Relaxed structures: Fm-3m Au(111) on P4/nmm NaMgAs(001)

15 cells of Au(111) on 6 of NaMgAs(001), with [10-1] along [100]; the film is strained by +4.0% and +0.1% in the plane and −2.7% along its normal. The learned potential PET-MAD placed the film on the substrate, for up to three pairs of terminations. DFT then relaxed up to 6 Å on each side of the interface, with the rest of the substrate held and the rest of the film rigid, and the same atoms of each slab alone.

The interface (As36Au75Mg36Na36), relaxed in r2SCAN+rVV10:
183
Lattice="-8.7307 0 0 -4.3654 -13.0961 0 0 0 44.8" pbc="T T F"
Na -8.737 -10.91 7.052
Na -4.372 -10.91 7.052
Na -8.737 -6.544 7.052
Na -4.372 -6.544 7.052
Na -8.737 -2.179 7.052
Na -4.372 -2.179 7.052
As -10.924 -13.093 7.973
As -6.559 -13.093 7.973
As -10.924 -8.728 7.973
As -6.559 -8.728 7.973
As -6.559 -4.362 7.973
As -2.193 -4.362 7.973
Mg -10.923 -10.912 9.532
Mg -6.558 -10.912 9.532
Mg -8.743 -8.732 9.531
Mg -4.378 -8.732 9.531
Mg -6.558 -6.547 9.532
Mg -2.192 -6.547 9.532
Mg -8.743 -4.366 9.531
Mg -4.378 -4.366 9.531
Mg -6.558 -2.181 9.532
Mg -2.192 -2.181 9.532
Mg -4.378 -0.001 9.531
Mg -0.012 -0.001 9.531
As -8.738 -10.911 11.06
As -4.373 -10.911 11.06
As -8.738 -6.546 11.06
As -4.373 -6.546 11.06
As -8.738 -2.18 11.06
As -4.373 -2.18 11.06
Na -10.913 -8.731 12.075
Na -6.548 -8.731 12.075
Na -6.548 -4.365 12.075
Na -2.183 -4.365 12.075
Na -6.548 0 12.075
Na -2.183 0 12.075
Na -8.731 -10.913 13.984
Na -4.365 -10.913 13.984
Na -8.731 -6.548 13.984
Na -4.365 -6.548 13.984
Na -8.731 -2.183 13.984
Na -4.365 -2.183 13.984
As -10.913 -8.731 15.029
As -6.548 -8.731 15.029
As -6.548 -4.365 15.029
As -2.183 -4.365 15.029
As -6.548 0 15.029
As -2.183 0 15.029
Mg -10.913 -10.913 16.571
Mg -6.548 -10.913 16.571
Mg -8.731 -8.731 16.571
Mg -4.365 -8.731 16.571
Mg -6.548 -6.548 16.571
Mg -2.183 -6.548 16.571
Mg -8.731 -4.365 16.571
Mg -4.365 -4.365 16.571
Mg -6.548 -2.183 16.571
Mg -2.183 -2.183 16.571
Mg -4.365 0 16.571
Mg 0 0 16.571
As -8.731 -10.913 18.114
As -4.365 -10.913 18.114
As -8.731 -6.548 18.114
As -4.365 -6.548 18.114
As -8.731 -2.183 18.114
As -4.365 -2.183 18.114
Na -10.913 -8.731 19.159
Na -6.548 -8.731 19.159
Na -6.548 -4.365 19.159
Na -2.183 -4.365 19.159
Na -6.548 0 19.159
Na -2.183 0 19.159
Na -8.731 -10.913 21.068
Na -4.365 -10.913 21.068
Na -8.731 -6.548 21.068
Na -4.365 -6.548 21.068
Na -8.731 -2.183 21.068
Na -4.365 -2.183 21.068
As -10.886 -8.723 22.079
As -6.584 -8.72 22.08
As -6.625 -4.366 22.126
As -2.12 -4.368 22.12
As -6.588 -0.015 22.082
As -2.154 -0.013 22.079
Mg -10.918 -10.915 23.625
Mg -6.551 -10.916 23.623
Mg -4.369 -8.732 23.566
Mg -10.906 -6.561 23.64
Mg -6.566 -6.562 23.645
Mg -4.372 -4.367 23.551
Mg -6.568 -2.174 23.648
Mg -2.175 -2.174 23.638
Mg -4.37 -0.001 23.562
Mg -4.372 -13.071 23.683
Mg -8.735 -8.759 23.678
Mg -8.739 -4.368 23.794
As -4.369 -6.552 25.113
As -4.37 -2.183 25.113
As -8.733 -10.951 25.16
As -4.37 -10.879 25.165
As -8.74 -6.596 25.298
As -8.743 -2.141 25.301
Na -11.055 -8.711 26.104
Na -6.412 -8.725 26.105
Na -6.297 -4.376 26.111
Na -2.454 -4.368 26.103
Na -6.399 -0.015 26.107
Na -2.337 -0.031 26.099
Au -8.795 -6.956 28.038
Au -8.795 -1.788 28.036
Au -8.793 -12.257 28.42
Au -4.424 -9.601 28.412
Au -5.886 -6.96 28.477
Au -2.981 -6.959 28.463
Au -4.428 -4.385 28.523
Au -5.882 -1.805 28.47
Au -2.985 -1.8 28.453
Au -11.744 -12.194 28.573
Au -5.861 -12.173 28.584
Au -10.222 -9.672 28.591
Au -7.379 -9.653 28.572
Au -7.38 -4.373 28.634
Au -1.488 -4.38 28.65
Au -7.383 -0.892 30.735
Au -1.488 -0.892 30.727
Au -10.238 -11.369 30.841
Au -7.368 -11.354 30.842
Au -5.877 -8.702 30.78
Au -2.998 -8.699 30.782
Au -8.798 -8.64 30.779
Au -10.225 -6.153 30.787
Au -7.38 -6.143 30.786
Au -4.435 -6.092 30.825
Au -5.88 -3.463 30.834
Au -2.992 -3.454 30.837
Au -8.8 -3.403 30.834
Au -4.43 -0.842 30.78
Au -4.434 -11.298 30.853
Au -10.255 -13.045 33.09
Au -7.345 -13.045 33.09
Au -4.435 -13.045 33.09
Au -11.71 -10.426 33.09
Au -8.8 -10.426 33.09
Au -5.89 -10.426 33.09
Au -10.255 -7.807 33.09
Au -7.345 -7.807 33.09
Au -4.435 -7.807 33.09
Au -8.8 -5.187 33.09
Au -5.89 -5.187 33.09
Au -2.98 -5.187 33.09
Au -7.345 -2.568 33.09
Au -4.435 -2.568 33.09
Au -1.525 -2.568 33.09
Au -11.71 -12.159 35.389
Au -8.799 -12.159 35.389
Au -5.889 -12.159 35.389
Au -10.254 -9.54 35.389
Au -7.344 -9.54 35.389
Au -4.434 -9.54 35.389
Au -8.799 -6.921 35.389
Au -5.889 -6.921 35.389
Au -2.979 -6.921 35.389
Au -7.344 -4.302 35.389
Au -4.434 -4.302 35.389
Au -1.524 -4.302 35.389
Au -8.799 -1.682 35.389
Au -5.889 -1.682 35.389
Au -2.979 -1.682 35.389
Au -10.252 -11.268 37.739
Au -7.342 -11.268 37.739
Au -4.432 -11.268 37.739
Au -8.797 -8.648 37.739
Au -5.887 -8.648 37.739
Au -2.977 -8.648 37.739
Au -10.252 -6.029 37.739
Au -7.342 -6.029 37.739
Au -4.432 -6.029 37.739
Au -8.797 -3.41 37.739
Au -5.887 -3.41 37.739
Au -2.977 -3.41 37.739
Au -7.342 -0.791 37.739
Au -4.432 -0.791 37.739
Au -1.521 -0.791 37.739

The strained slab of Fm-3m Au(111) alone (Au75), relaxed in r2SCAN+rVV10:
75
Lattice="-8.7307 0 0 -4.3654 -13.0961 0 0 0 22.4" pbc="T T F"
Au -11.713 -12.256 6.592
Au -8.803 -12.248 6.592
Au -5.893 -12.249 6.592
Au -10.257 -9.63 6.591
Au -7.346 -9.629 6.591
Au -4.435 -9.63 6.592
Au -8.804 -7.011 6.591
Au -5.893 -7.011 6.591
Au -2.983 -7.011 6.59
Au -7.35 -4.392 6.591
Au -4.439 -4.393 6.591
Au -1.529 -4.392 6.591
Au -8.804 -1.776 6.591
Au -5.893 -1.775 6.591
Au -2.983 -1.773 6.591
Au -10.258 -11.333 8.907
Au -7.347 -11.333 8.908
Au -4.437 -11.333 8.907
Au -8.803 -8.714 8.908
Au -5.893 -8.713 8.908
Au -2.982 -8.713 8.908
Au -10.259 -6.094 8.907
Au -7.349 -6.095 8.907
Au -4.438 -6.094 8.908
Au -8.804 -3.476 8.908
Au -5.894 -3.476 8.908
Au -2.983 -3.475 8.908
Au -7.348 -0.857 8.908
Au -4.439 -0.856 8.907
Au -1.528 -0.856 8.907
Au -10.257 -13.044 11.2
Au -7.347 -13.044 11.2
Au -4.437 -13.044 11.2
Au -11.712 -10.424 11.2
Au -8.802 -10.424 11.2
Au -5.892 -10.424 11.2
Au -10.257 -7.805 11.2
Au -7.347 -7.805 11.2
Au -4.437 -7.805 11.2
Au -8.802 -5.186 11.2
Au -5.892 -5.186 11.2
Au -2.981 -5.186 11.2
Au -7.347 -2.567 11.2
Au -4.437 -2.567 11.2
Au -1.526 -2.567 11.2
Au -11.711 -12.158 13.499
Au -8.801 -12.158 13.499
Au -5.891 -12.158 13.499
Au -10.256 -9.539 13.499
Au -7.346 -9.539 13.499
Au -4.436 -9.539 13.499
Au -8.801 -6.919 13.499
Au -5.891 -6.919 13.499
Au -2.98 -6.919 13.499
Au -7.346 -4.3 13.499
Au -4.436 -4.3 13.499
Au -1.525 -4.3 13.499
Au -8.801 -1.681 13.499
Au -5.891 -1.681 13.499
Au -2.98 -1.681 13.499
Au -10.254 -11.266 15.849
Au -7.344 -11.266 15.849
Au -4.433 -11.266 15.849
Au -8.799 -8.647 15.849
Au -5.888 -8.647 15.849
Au -2.978 -8.647 15.849
Au -10.254 -6.028 15.849
Au -7.344 -6.028 15.849
Au -4.433 -6.028 15.849
Au -8.799 -3.409 15.849
Au -5.888 -3.409 15.849
Au -2.978 -3.409 15.849
Au -7.344 -0.789 15.849
Au -4.433 -0.789 15.849
Au -1.523 -0.789 15.849
